Relaxed surfaces of In6WO12 (R-3)

Miller indices refer to the conventional cell with roughly a = 9.5 Å, c = 9.0 Å. A slab's termination, or an adsorbate's site, needn't be the most stable one. Unless it was free, the lattice is the bulk crystal's, which may come from another functional.

A (0001) slab (24 In, 48 O and 4 W atoms), relaxed in PBEsol:
76
Lattice="9.5181 0 0 4.759 8.2429 0 0 0 25.8175" pbc="T T F"
O 1.63 0.017 7.368
O 8.688 1.403 7.368
O 3.959 6.822 7.368
O 10.718 3.97 7.813
O 7.597 5.218 7.813
O 10.238 7.297 7.813
W 0 0 8.184
In 8.752 3.406 8.309
In 11.71 5.877 8.309
In 8.092 7.203 8.309
In 6.097 0.831 8.723
In 2.43 2.547 8.723
In 5.75 4.865 8.723
O 3.848 1.017 8.866
O 6.714 2.824 8.866
O 3.716 4.402 8.866
O 10.134 1.559 9.474
O 5.801 6.93 9.474
O 12.619 7.997 9.474
O 8.748 4.073 10.383
O 11.135 5.54 10.383
O 8.671 6.873 10.383
O 5.864 1.088 10.885
O 2.769 2.621 10.885
O 5.644 4.534 10.885
In 3.852 0.717 11.189
In 6.971 2.977 11.189
In 3.454 4.548 11.189
W 9.518 5.495 11.478
In 10.356 2.035 11.588
In 6.103 6.5 11.588
In 12.096 7.951 11.588
O 1.979 0.193 11.977
O 8.362 1.617 11.977
O 3.937 6.433 11.977
O 10.393 4.154 12.503
O 7.919 5.408 12.503
O 10.242 6.923 12.503
O 4.035 1.32 13.315
O 6.358 2.835 13.315
O 3.884 4.089 13.315
O 10.34 1.81 13.841
O 5.916 6.626 13.841
O 12.298 8.05 13.841
In 2.181 0.292 14.229
In 8.175 1.743 14.229
In 3.922 6.208 14.229
W 4.759 2.748 14.339
In 10.823 3.695 14.628
In 7.306 5.266 14.628
In 10.425 7.526 14.628
O 8.633 3.709 14.933
O 11.508 5.622 14.933
O 8.413 7.155 14.933
O 5.606 1.369 15.435
O 3.142 2.703 15.435
O 5.529 4.17 15.435
O 1.658 0.246 16.343
O 8.476 1.312 16.343
O 4.144 6.684 16.343
O 10.562 3.841 16.952
O 7.563 5.419 16.952
O 10.429 7.226 16.952
In 8.527 3.378 17.095
In 11.847 5.695 17.095
In 8.18 7.412 17.095
In 6.186 1.04 17.509
In 2.567 2.366 17.509
In 5.525 4.837 17.509
W 0 0 17.633
O 4.039 0.946 18.004
O 6.68 3.025 18.004
O 3.559 4.272 18.004
O 10.318 1.42 18.45
O 5.589 6.84 18.45
O 12.647 8.226 18.45

A (21-31) slab (24 In, 48 O and 4 W atoms), relaxed in PBEsol:
76
Lattice="6.2526 0 0 2.9755 12.7208 0 0 0 27.2857" pbc="T T F"
O 5.877 4.314 7.405
O 5.158 9.042 8.373
O 4.905 12.699 8.457
O 2.12 7.34 8.583
O 5.347 1.81 8.708
O 1.571 2.851 8.768
In 3.262 1.535 9.036
W 6.178 3.635 8.952
In 5.828 10.827 9.191
In 6.398 7.51 9.301
In 2.892 5.573 9.416
In 3.032 12.719 9.357
In 3.302 8.799 9.549
O 4.247 3.989 9.561
O 6.905 5.319 9.679
O 7.236 12.269 9.754
O 4.488 7.004 10.034
O 3.868 10.781 10.122
O 7.253 9.375 10.176
O 3.167 1.791 11.105
O 6.281 3.244 11.153
O 6.316 0.275 11.472
O 2.826 5.393 11.514
O 2.902 8.584 11.722
In 4.143 3.557 11.847
O 6.645 7.27 11.846
In 4.257 0.111 12.014
In 4.253 6.919 12.141
In 1.271 1.761 12.188
In 7.133 5.045 12.183
W 7.274 9.022 12.187
O 5.567 9.678 12.341
In 3.858 11.022 12.268
O 7.956 10.859 12.46
O 5.135 5.088 12.92
O 5.323 12.617 12.882
O 2.128 3.364 13.121
O 4.882 1.957 13.291
O 7.623 8.726 13.994
O 4.125 7.319 14.165
O 7.37 5.595 14.365
O 3.905 10.786 14.404
O 7.524 12.544 14.826
O 0.685 1.004 14.944
In 5.37 12.381 15.018
W 5.231 1.66 15.099
In 2 3.764 15.144
In 5.372 5.637 15.103
In 4.982 8.921 15.098
In 8.248 10.572 15.271
O 5.86 3.413 15.44
In 2.109 7.126 15.438
O 3.351 2.099 15.564
O 3.427 5.29 15.772
O 6.19 10.408 15.814
O 6.224 7.439 16.133
O 3.086 8.891 16.18
O 5.252 1.307 17.109
O 5.36 12.622 17.163
O 1.765 3.679 17.252
O 8.244 11.134 17.532
O 5.6 5.364 17.607
In 2.951 1.884 17.736
O 2.006 6.693 17.725
In 3.361 5.11 17.87
In 6.197 10.685 17.929
In 6.107 3.172 17.985
In 3.4 12.576 18.095
W 6.328 7.047 18.334
In 2.99 9.148 18.25
O 4.681 7.831 18.517
O 7.159 8.872 18.578
O 4.132 3.342 18.702
O 4.323 10.705 18.829
O 1.094 1.641 18.913
O 6.629 6.369 19.881
